Relaxed point defects in Sc6Ru7Ga16 (Fm-3m)

Each is one defect in a periodic cell, named by the atoms that it adds and removes. Nearby atoms may have rearranged, and its site needn't be the most stable one. Unless it was free, the lattice is the bulk crystal's, which may come from another functional.

One Ga vacancy (Ga31Ru14Sc12), relaxed in r2SCAN:
57
Lattice="6.1642 0 6.1642 0 -6.1642 -6.1642 18.4927 18.4927 12.3285" pbc="T T T"
Ga 4.325 -1.839 -1.76
Ga 4.632 -4.585 -1.548
Ga 1.579 -1.532 -1.548
Sc 6.321 -2.962 0.129
Sc 3.202 0.157 0.129
Ga 4.248 -1.916 1.805
Ga 8.053 1.889 1.903
Ga 10.436 4.272 1.916
Ga 8.145 -1.996 1.991
Ga 4.168 1.981 1.991
Sc 6.145 -0.02 2.783
Sc 12.342 6.177 2.771
Ru 9.274 0.003 3.096
Ru 6.167 3.109 3.096
Ru 12.329 3.076 3.097
Ru 9.241 6.165 3.097
Ga 10.422 1.895 4.276
Ga 8.059 4.257 4.276
Ga 7.701 1.536 4.607
Ga 10.812 4.648 4.617
Ga 13.87 4.608 4.609
Ga 10.772 7.705 4.609
Ga 13.857 7.693 4.604
Ru 15.375 9.211 6.126
Sc 12.307 2.799 6.203
Ru 9.307 3.143 6.154
Sc 8.964 6.143 6.203
Sc 15.676 6.139 6.16
Ru 12.337 6.173 6.164
Sc 12.303 9.512 6.16
Ga 13.872 4.618 7.72
Ga 10.782 7.708 7.72
Ga 13.868 7.704 7.72
Ga 16.926 10.762 7.679
Ga 10.805 4.641 7.752
Ga 16.584 8.055 8.03
Ga 14.219 10.42 8.03
Ru 18.478 9.217 9.217
Ru 15.381 12.313 9.217
Sc 18.605 12.441 9.348
Sc 12.341 6.177 9.545
Ga 20.468 14.303 10.26
Ga 20.335 10.421 10.395
Ga 16.635 10.471 10.388
Ga 16.586 14.17 10.395
Ga 14.225 8.06 10.471
Ru 15.444 9.279 12.329
Sc 21.261 12.348 12.27
Sc 18.512 15.096 12.27
Ru 21.533 15.369 12.305
Ga 23.104 13.844 13.827
Ga 20.009 16.94 13.827
Ga 20.404 14.24 14.221
Ru 24.618 15.445 15.416
Ru 21.609 18.454 15.416
Ga 23.034 16.87 16.893
Ru 24.51 18.346 18.331
